Relaxed structures from a DFT study of W(CO)6 adsorbed on bare bixbyite In2O3(111)

They can include metastable forms and reference structures, such as a clean host or a free molecule. Learned potentials proposed many of the starting structures, and made any amorphous part.

A slab (C6In48O78W), relaxed in r2SCAN+rVV10 with the first 40 atoms held:
133
Lattice="14.3236 0 0 -7.1618 12.4046 0 0 0 29" pbc="T T F"
O -0.072 6.263 5
O 1.769 9.211 5
O -1.705 9.331 5
O 3.417 6.011 5.369
O -3.668 6.436 5.37
O 0.243 12.359 5.369
O 10.505 0.03 5.508
O 8.788 2.981 5.468
O 1.933 3.287 5.507
O 5.347 3.3 5.468
O 7.343 6.12 5.468
O 9.039 9.083 5.508
In -0.003 8.268 5.784
In 6.966 1.944 5.857
In 9.152 5.06 5.857
In 5.36 5.396 5.857
In -1.804 5.543 5.966
In 3.259 8.071 5.965
In -1.462 11.191 5.966
In 10.611 2.016 6.104
In 3.6 2.203 6.105
In 1.517 5.307 6.093
In 7.268 8.181 6.105
In -3.327 8.433 6.094
In 1.802 11.065 6.093
In 0.326 2.225 6.333
In -5.4 11.005 6.333
In 5.066 11.575 6.333
O 1.904 0.682 6.372
O 12.775 1.308 6.37
O 6.798 10.41 6.373
O 5.116 0.781 6.595
O 11.085 4.04 6.595
O 5.277 7.579 6.595
O -0.346 4.232 6.854
O 3.665 9.989 6.854
O -3.326 10.585 6.854
O 1.596 7.308 7.069
O -1.633 7.364 7.07
O 0.03 10.133 7.069
O 7.208 2.211 7.944
O 5.453 5.043 7.948
O 8.811 5.162 7.953
O 10.522 1.81 8.242
O 3.461 2.385 8.225
O 7.494 8.205 8.233
O 1.922 4.871 8.368
O -3.913 8.292 8.365
O 1.982 11.643 8.377
O 0.297 1.977 8.474
O -5.599 11.136 8.473
O 5.28 11.677 8.472
In 5.339 1.291 8.746
In 5.607 7.106 8.737
In 2.048 0.825 8.806
In 10.531 3.981 8.759
In 6.854 10.219 8.805
In 12.581 1.341 8.861
In -0.002 4.137 8.977
In 7.153 4.144 8.96
In -3.575 10.331 8.969
In 3.571 10.343 8.992
In 1.742 6.927 9.128
In -2.047 7.439 9.12
In 0.313 10.447 9.131
In 8.688 1.156 9.154
In 3.784 4.278 9.176
In 8.979 6.974 9.191
O -0.307 6.278 9.486
O 1.91 9.008 9.531
O 5.187 9.021 9.535
O -1.574 9.53 9.469
O -1.927 3.365 9.598
O -3.262 12.377 9.573
O 6.805 0.066 9.684
O 10.863 5.867 9.714
O 3.805 6.441 9.69
O 5.502 3.112 9.972
O 8.843 3.239 9.96
O 7.103 6.077 9.98
O 1.635 0.922 10.854
O 12.705 0.867 10.948
O 7.079 10.559 10.889
O 0.333 4.038 11.104
O -3.841 10.095 11.087
O 3.601 10.696 11.154
O 8.976 0.724 11.279
O 3.215 4.206 11.328
O 9.224 7.492 11.333
O 0.358 10.297 11.501
In -0.319 6.064 11.629
O 1.55 6.971 11.58
O -1.905 7.596 11.562
In -1.758 9.669 11.608
In 2.09 9.125 11.712
In 5.382 9.46 11.725
In 7.029 0.087 11.823
In 10.727 6.07 11.847
In 3.691 6.211 11.82
In -3.826 12.243 11.838
In 10.92 0.293 11.934
In -1.528 2.991 11.854
In 1.791 2.731 11.985
In 8.633 9.48 11.968
In 0.053 0.02 12.088
In 8.892 2.924 12.059
In 5.15 3.193 12.075
In 7.345 6.304 12.092
O 10.859 2.38 12.417
O 5.527 5.257 12.413
O 3.861 8.181 12.353
O -1.89 11.586 12.438
O 6.951 2.145 12.467
O -1.921 5.011 12.458
O 8.963 4.995 12.484
O 6.952 8.298 12.54
O 3.645 1.827 12.578
O 0.044 1.982 12.93
O -5.47 11.352 12.914
O 5.611 11.123 13.235
O 3.732 12.039 13.941
O 1.847 9.318 14.138
C 4.645 11.178 14.15
O 5.635 7.009 14.915
C 2.758 9.427 14.877
C 5.223 8.053 15.167
W 4.431 9.789 15.873
C 6.347 10.384 16.348
O 7.424 10.729 16.51
C 3.599 11.382 16.864
C 4.019 8.709 17.536
O 3.114 12.233 17.453
O 3.756 8.113 18.482

A slab (C6In48O78W), relaxed in r2SCAN+rVV10 with the first 40 atoms held:
133
Lattice="14.3236 0 0 -7.1618 12.4046 0 0 0 29" pbc="T T F"
O -0.072 6.263 5
O 1.769 9.211 5
O -1.705 9.331 5
O 3.417 6.011 5.369
O -3.668 6.436 5.37
O 0.243 12.359 5.369
O 10.505 0.03 5.508
O 8.788 2.981 5.468
O 1.933 3.287 5.507
O 5.347 3.3 5.468
O 7.343 6.12 5.468
O 9.039 9.083 5.508
In -0.003 8.268 5.784
In 6.966 1.944 5.857
In 9.152 5.06 5.857
In 5.36 5.396 5.857
In -1.804 5.543 5.966
In 3.259 8.071 5.965
In -1.462 11.191 5.966
In 10.611 2.016 6.104
In 3.6 2.203 6.105
In 1.517 5.307 6.093
In 7.268 8.181 6.105
In -3.327 8.433 6.094
In 1.802 11.065 6.093
In 0.326 2.225 6.333
In -5.4 11.005 6.333
In 5.066 11.575 6.333
O 1.904 0.682 6.372
O 12.775 1.308 6.37
O 6.798 10.41 6.373
O 5.116 0.781 6.595
O 11.085 4.04 6.595
O 5.277 7.579 6.595
O -0.346 4.232 6.854
O 3.665 9.989 6.854
O -3.326 10.585 6.854
O 1.596 7.308 7.069
O -1.633 7.364 7.07
O 0.03 10.133 7.069
O 7.224 2.201 7.948
O 8.8 5.136 7.944
O 5.442 5.049 7.953
O 10.522 1.805 8.225
O 3.465 2.387 8.233
O 7.49 8.207 8.242
O 1.932 4.87 8.365
O -3.917 8.3 8.377
O 1.977 11.634 8.369
O 0.312 1.987 8.473
O -5.596 11.139 8.472
O 5.295 11.674 8.475
In 5.36 1.303 8.738
In 10.53 3.978 8.746
In 2.041 0.826 8.807
In 12.579 1.362 8.807
In 5.605 7.129 8.759
In 6.867 10.225 8.859
In -0.003 4.143 8.969
In 7.153 4.122 8.96
In -3.586 10.326 8.992
In 3.574 10.335 8.977
In 1.738 6.912 9.119
In -2.047 7.451 9.131
In 0.286 10.449 9.128
In 8.721 1.138 9.176
In 3.789 4.288 9.192
In 8.974 6.945 9.154
O -0.309 6.276 9.469
O 1.872 8.999 9.486
O -1.6 9.555 9.531
O -3.249 12.387 9.537
O -1.931 3.391 9.573
O 5.205 9.054 9.598
O 6.837 0.074 9.691
O 10.858 5.86 9.683
O 3.806 6.474 9.715
O 5.504 3.112 9.981
O 8.872 3.208 9.973
O 7.092 6.038 9.96
O 1.634 0.85 10.891
O 12.702 0.954 10.855
O 7.214 10.571 10.947
O 0.334 4.03 11.087
O 3.492 10.674 11.104
O -3.908 10.175 11.155
O 9.068 0.681 11.329
O 3.218 4.241 11.333
O 9.203 7.41 11.279
O -1.94 7.565 11.498
In -0.339 6.047 11.607
O 1.531 6.956 11.563
In 2.064 9.095 11.629
O 0.344 10.26 11.581
In -1.793 9.651 11.712
In -3.728 12.335 11.728
In 7.092 0.091 11.821
In -1.534 2.969 11.839
In 10.728 6.043 11.822
In 3.698 6.254 11.848
In 8.602 9.31 11.932
In 5.329 9.586 11.853
In 11.057 0.185 11.986
In 1.792 2.736 11.97
In 14.274 0.036 12.09
In 8.977 2.863 12.076
In 5.185 3.208 12.093
In 7.34 6.238 12.059
O 7.001 2.157 12.417
O -1.932 4.975 12.438
O 6.825 8.213 12.414
O -1.859 11.655 12.356
O 3.656 1.871 12.541
O 8.985 4.946 12.467
O 5.51 5.264 12.484
O 3.777 8.236 12.458
O 10.913 2.243 12.578
O 0.06 1.991 12.915
O 5.417 11.452 12.93
O -5.283 11.705 13.24
O -5.15 9.616 13.94
O -1.855 9.33 14.133
C -4.856 10.835 14.153
O 5.416 1.36 14.936
C -2.402 10.061 14.876
C 4.72 0.48 15.187
W -3.547 11.324 15.884
C 2.143 0.274 16.389
O 1.304 1.028 16.573
C -4.514 9.799 16.859
O -5.011 8.947 17.438
C -2.402 11.484 17.547
O -1.752 11.538 18.492

A slab (C6In48O78W), relaxed in r2SCAN+rVV10 with the first 40 atoms held:
133
Lattice="14.3236 0 0 -7.1618 12.4046 0 0 0 29" pbc="T T F"
O -0.072 6.263 5
O 1.769 9.211 5
O -1.705 9.331 5
O 3.417 6.011 5.369
O -3.668 6.436 5.37
O 0.243 12.359 5.369
O 10.505 0.03 5.508
O 8.788 2.981 5.468
O 1.933 3.287 5.507
O 5.347 3.3 5.468
O 7.343 6.12 5.468
O 9.039 9.083 5.508
In -0.003 8.268 5.784
In 6.966 1.944 5.857
In 9.152 5.06 5.857
In 5.36 5.396 5.857
In -1.804 5.543 5.966
In 3.259 8.071 5.965
In -1.462 11.191 5.966
In 10.611 2.016 6.104
In 3.6 2.203 6.105
In 1.517 5.307 6.093
In 7.268 8.181 6.105
In -3.327 8.433 6.094
In 1.802 11.065 6.093
In 0.326 2.225 6.333
In -5.4 11.005 6.333
In 5.066 11.575 6.333
O 1.904 0.682 6.372
O 12.775 1.308 6.37
O 6.798 10.41 6.373
O 5.116 0.781 6.595
O 11.085 4.04 6.595
O 5.277 7.579 6.595
O -0.346 4.232 6.854
O 3.665 9.989 6.854
O -3.326 10.585 6.854
O 1.596 7.308 7.069
O -1.633 7.364 7.07
O 0.03 10.133 7.069
O 7.237 2.18 7.965
O 5.447 5.05 7.964
O 8.8 5.135 7.955
O 10.513 1.809 8.233
O 3.474 2.382 8.246
O 7.489 8.211 8.251
O 1.93 4.873 8.377
O -3.915 8.285 8.385
O 1.969 11.64 8.392
O 0.31 1.987 8.483
O -5.59 11.141 8.482
O 5.3 11.668 8.488
In 5.381 1.308 8.727
In 10.529 3.975 8.749
In 2.041 0.83 8.773
In 12.57 1.368 8.785
In 5.599 7.135 8.76
In 6.875 10.223 8.866
In -0.004 4.146 8.971
In 7.16 4.129 8.967
In -3.593 10.308 8.96
In 3.578 10.335 8.99
In 1.738 6.923 9.117
In -2.05 7.417 9.12
In 0.286 10.458 9.109
In 8.723 1.141 9.207
In 3.791 4.293 9.189
In 8.967 6.94 9.161
O -0.303 6.282 9.504
O 1.851 9.011 9.526
O -1.593 9.538 9.524
O -3.223 12.373 9.514
O -1.929 3.394 9.582
O 5.224 9.061 9.646
O 10.858 5.854 9.705
O 3.8 6.48 9.729
O 6.801 0.05 9.779
O 5.522 3.109 9.988
O 8.864 3.213 10.005
O 7.086 6.053 9.987
O 12.673 0.962 10.842
O 1.652 0.828 10.892
O 7.279 10.563 10.988
O 0.341 4.019 11.098
O -3.884 10.202 11.143
O 3.481 10.676 11.127
O 3.238 4.222 11.348
O 9.217 7.406 11.293
O 9.059 0.692 11.354
In -0.322 6.039 11.641
O 1.54 6.963 11.619
O -1.949 7.551 11.568
In -1.794 9.615 11.648
In -3.678 12.367 11.617
In 2.063 9.103 11.666
O 0.297 10.262 11.704
In -1.539 2.97 11.838
In 10.728 6.01 11.845
In 7.104 0.059 11.89
In 3.688 6.259 11.863
In 5.351 9.577 11.884
In 14.233 0.056 12.008
In 11.042 0.185 12.005
In 1.807 2.732 11.963
In 8.659 9.288 11.965
In 8.966 2.857 12.109
In 5.208 3.239 12.078
In 7.343 6.258 12.086
O 3.708 1.836 12.533
O 6.974 2.115 12.535
O 8.975 4.944 12.506
O -1.918 4.962 12.466
O 5.512 5.289 12.511
O 3.8 8.243 12.481
O 6.902 8.259 12.548
O 10.916 2.241 12.603
O -1.933 11.567 12.656
O 0.082 1.959 12.906
O 5.436 11.457 12.925
O -4.957 11.652 13.396
O -4.554 9.525 13.905
C -4.294 10.744 13.977
C -1.818 9.399 14.8
C -0.114 11.966 14.802
O -1.614 8.274 14.869
W -2.161 11.415 14.861
C 4.692 1.063 15.013
O 0.952 12.259 15.111
O 4.602 2.158 15.314
C -3.741 11.342 16.094
C -1.459 11.207 16.712
O -4.599 11.353 16.854
O -1.029 11.06 17.765

A slab (C6In48O78W), relaxed in r2SCAN+rVV10 with the first 40 atoms held:
133
Lattice="14.3236 0 0 -7.1618 12.4046 0 0 0 29" pbc="T T F"
O -0.072 6.263 5
O 1.769 9.211 5
O -1.705 9.331 5
O 3.417 6.011 5.369
O -3.668 6.436 5.37
O 0.243 12.359 5.369
O 10.505 0.03 5.508
O 8.788 2.981 5.468
O 1.933 3.287 5.507
O 5.347 3.3 5.468
O 7.343 6.12 5.468
O 9.039 9.083 5.508
In -0.003 8.268 5.784
In 6.966 1.944 5.857
In 9.152 5.06 5.857
In 5.36 5.396 5.857
In -1.804 5.543 5.966
In 3.259 8.071 5.965
In -1.462 11.191 5.966
In 10.611 2.016 6.104
In 3.6 2.203 6.105
In 1.517 5.307 6.093
In 7.268 8.181 6.105
In -3.327 8.433 6.094
In 1.802 11.065 6.093
In 0.326 2.225 6.333
In -5.4 11.005 6.333
In 5.066 11.575 6.333
O 1.904 0.682 6.372
O 12.775 1.308 6.37
O 6.798 10.41 6.373
O 5.116 0.781 6.595
O 11.085 4.04 6.595
O 5.277 7.579 6.595
O -0.346 4.232 6.854
O 3.665 9.989 6.854
O -3.326 10.585 6.854
O 1.596 7.308 7.069
O -1.633 7.364 7.07
O 0.03 10.133 7.069
O 7.227 2.197 7.954
O 5.448 5.052 7.957
O 8.805 5.145 7.955
O 10.511 1.811 8.228
O 3.471 2.389 8.235
O 7.49 8.205 8.242
O 1.932 4.869 8.371
O -3.919 8.288 8.372
O 1.978 11.64 8.377
O 0.306 1.988 8.47
O -5.597 11.143 8.47
O 5.3 11.669 8.474
In 5.365 1.303 8.739
In 2.042 0.833 8.8
In 12.57 1.365 8.791
In 10.526 3.983 8.752
In 5.603 7.128 8.76
In 6.873 10.217 8.87
In 0.002 4.138 8.977
In 7.159 4.131 8.966
In -3.598 10.316 8.971
In 3.583 10.336 8.979
In 1.739 6.911 9.12
In -2.05 7.434 9.12
In 0.298 10.453 9.124
In 8.716 1.138 9.197
In 3.789 4.286 9.2
In 8.968 6.96 9.182
O -0.312 6.279 9.485
O 1.879 8.996 9.483
O -1.59 9.535 9.494
O -3.243 12.375 9.522
O -1.932 3.4 9.57
O 5.207 9.045 9.609
O 6.825 0.069 9.722
O 10.854 5.87 9.707
O 3.805 6.463 9.723
O 5.513 3.119 9.979
O 8.866 3.209 9.988
O 7.096 6.055 9.98
O 12.664 0.956 10.834
O 1.635 0.865 10.874
O 7.227 10.539 10.951
O 0.344 4.028 11.098
O -3.89 10.154 11.119
O 3.493 10.674 11.104
O 9.21 7.44 11.32
O 9.042 0.677 11.355
O 3.225 4.227 11.359
In -0.328 6.038 11.621
O 1.539 6.958 11.574
O -1.924 7.579 11.569
In 2.083 9.094 11.624
In -1.785 9.651 11.632
O 0.349 10.252 11.576
In -3.727 12.307 11.689
In -1.545 2.97 11.831
In 10.719 6.045 11.845
In 7.066 0.075 11.861
In 3.695 6.248 11.859
In 5.356 9.584 11.864
In 14.247 0.043 12.029
In 11.039 0.184 11.994
In 1.8 2.726 12.016
In 8.657 9.356 12.047
In 8.958 2.861 12.094
In 5.189 3.22 12.084
In 7.346 6.278 12.084
O -1.936 4.977 12.438
O -1.879 11.582 12.412
O 3.703 1.821 12.488
O 6.981 2.142 12.466
O 8.973 4.95 12.477
O 5.521 5.278 12.483
O 3.801 8.233 12.451
O 6.88 8.259 12.528
O 10.901 2.247 12.576
O 0.032 1.974 12.891
O 5.413 11.458 12.919
O -5.393 11.589 13.061
O -4.906 9.718 14.08
C -4.976 10.975 14.195
O 2.21 2.808 14.788
C 2.326 1.712 15.149
O 5.689 0.163 15.244
C 4.572 0.032 15.48
W -4.568 12.272 15.942
C -6.586 12.162 16.279
O 6.607 12.116 16.442
C -4.216 10.489 16.909
O -3.999 9.521 17.476
C 2.896 0.752 17.73
O 3.064 1.215 18.768

A slab (C6In48O78W), relaxed in r2SCAN+rVV10 with the first 40 atoms held:
133
Lattice="14.3236 0 0 -7.1618 12.4046 0 0 0 29" pbc="T T F"
O -0.072 6.263 5
O 1.769 9.211 5
O -1.705 9.331 5
O 3.417 6.011 5.369
O -3.668 6.436 5.37
O 0.243 12.359 5.369
O 10.505 0.03 5.508
O 8.788 2.981 5.468
O 1.933 3.287 5.507
O 5.347 3.3 5.468
O 7.343 6.12 5.468
O 9.039 9.083 5.508
In -0.003 8.268 5.784
In 6.966 1.944 5.857
In 9.152 5.06 5.857
In 5.36 5.396 5.857
In -1.804 5.543 5.966
In 3.259 8.071 5.965
In -1.462 11.191 5.966
In 10.611 2.016 6.104
In 3.6 2.203 6.105
In 1.517 5.307 6.093
In 7.268 8.181 6.105
In -3.327 8.433 6.094
In 1.802 11.065 6.093
In 0.326 2.225 6.333
In -5.4 11.005 6.333
In 5.066 11.575 6.333
O 1.904 0.682 6.372
O 12.775 1.308 6.37
O 6.798 10.41 6.373
O 5.116 0.781 6.595
O 11.085 4.04 6.595
O 5.277 7.579 6.595
O -0.346 4.232 6.854
O 3.665 9.989 6.854
O -3.326 10.585 6.854
O 1.596 7.308 7.069
O -1.633 7.364 7.07
O 0.03 10.133 7.069
O 7.219 2.194 7.96
O 5.457 5.048 7.956
O 8.807 5.15 7.959
O 10.518 1.815 8.235
O 3.472 2.385 8.234
O 7.489 8.203 8.235
O 1.929 4.865 8.372
O -3.917 8.293 8.366
O 1.977 11.646 8.37
O 0.307 1.99 8.468
O -5.6 11.141 8.467
O 5.283 11.679 8.469
In 2.045 0.827 8.827
In 5.35 1.288 8.756
In 12.581 1.36 8.834
In 10.528 3.986 8.756
In 5.604 7.124 8.753
In 6.852 10.217 8.836
In -0.005 4.136 8.978
In 7.16 4.132 8.973
In -3.589 10.334 8.97
In 3.581 10.339 8.973
In 1.734 6.906 9.122
In -2.052 7.438 9.117
In 0.306 10.455 9.118
In 8.716 1.142 9.197
In 3.792 4.28 9.189
In 8.969 6.977 9.192
O -0.322 6.275 9.484
O 1.883 8.999 9.465
O -1.573 9.53 9.471
O -1.936 3.4 9.583
O 5.181 9.029 9.584
O -3.253 12.377 9.578
O 6.828 0.064 9.724
O 10.845 5.881 9.714
O 3.81 6.45 9.706
O 5.513 3.114 9.988
O 8.864 3.217 9.992
O 7.099 6.067 9.988
O 1.626 0.907 10.876
O 12.72 0.96 10.884
O 7.13 10.537 10.886
O 0.34 4.04 11.103
O -3.846 10.09 11.084
O 3.493 10.683 11.096
O 9.197 7.485 11.345
O 9.042 0.689 11.356
O 3.237 4.223 11.352
O 1.56 6.956 11.516
In -0.325 6.046 11.628
O -1.906 7.585 11.588
In 2.095 9.094 11.597
In -1.774 9.666 11.598
O 0.353 10.248 11.562
In 10.717 6.069 11.843
In 3.711 6.252 11.833
In -3.843 12.241 11.841
In 7.057 0.08 11.857
In -1.526 2.964 11.858
In 5.357 9.605 11.858
In 11.057 0.195 11.989
In 1.798 2.726 11.983
In 8.628 9.478 11.996
In 8.957 2.872 12.093
In 5.167 3.205 12.088
In 7.353 6.325 12.088
In 14.321 -0.001 12.163
O -1.944 4.983 12.445
O 3.81 8.236 12.45
O -1.892 11.582 12.449
O 6.973 2.145 12.488
O 8.971 4.969 12.488
O 5.531 5.287 12.482
O 3.663 1.829 12.586
O 10.9 2.256 12.59
O 6.917 8.314 12.592
O 0.066 2.006 12.952
O -5.46 11.35 12.951
O 5.387 11.46 12.955
O -3.779 8.9 14.073
O 0.134 6.879 14.239
O 0.417 11.517 14.399
C -2.84 9.083 14.708
C -0.336 7.738 14.841
C -0.215 10.687 14.875
W -1.204 9.228 15.914
C -2.149 10.734 16.968
C -2.092 7.823 17.124
C 0.383 9.232 17.224
O -2.675 11.565 17.538
O -2.571 7.048 17.808
O 1.256 9.213 17.956
